Relaxed structures from a DFT study of gaseous CoMe(CO)3; name: tricarbonyl(methyl)cobalt

They can include metastable forms and fragments. An ion may have rearranged or come apart. Learned potentials proposed many of the starting structures.

The neutral form of CoMe(CO)3 (4 C, 1 Co, 3 H and 3 O atoms, singlet), relaxed in ωB97X-D3(BJ):
11
pbc="F F F"
Co -0.247 0.248 0.361
C 0.658 -0.465 -1.266
H 0.468 0.361 -1.967
H 1.738 -0.606 -1.197
H 0.236 -1.375 -1.696
C -1.089 1.005 1.732
O -1.626 1.491 2.609
C 1.401 0.729 0.857
O 2.469 0.959 1.163
C -1.601 -0.808 -0.139
O -2.408 -1.539 -0.457

The cation of CoMe(CO)3 (4 C, 1 Co, 3 H and 3 O atoms, charge +1, doublet), relaxed in ωB97X-D3(BJ):
11
pbc="F F F"
Co -0.212 0.171 0.403
C 0.707 -0.573 -1.204
H 0.327 0.003 -2.053
H 1.791 -0.49 -1.174
H 0.444 -1.624 -1.328
C -1.128 0.933 1.941
O -1.65 1.374 2.826
C 1.481 0.884 0.778
O 2.506 1.293 0.965
C -1.706 -0.716 -0.336
O -2.56 -1.255 -0.817

The anion of CoMe(CO)3 (4 C, 1 Co, 3 H and 3 O atoms, charge -1, doublet), relaxed in ωB97X-D3(BJ):
11
pbc="F F F"
Co 0.03 -0.235 0.403
C 0.362 0.195 -1.57
H 0.868 1.154 -1.738
H 1.029 -0.59 -1.96
H -0.544 0.179 -2.189
C -1.044 1.092 0.969
O -1.724 1.985 1.232
C 1.475 0.072 1.405
O 2.384 0.309 2.08
C -1.051 -1.641 0.606
O -1.787 -2.52 0.761
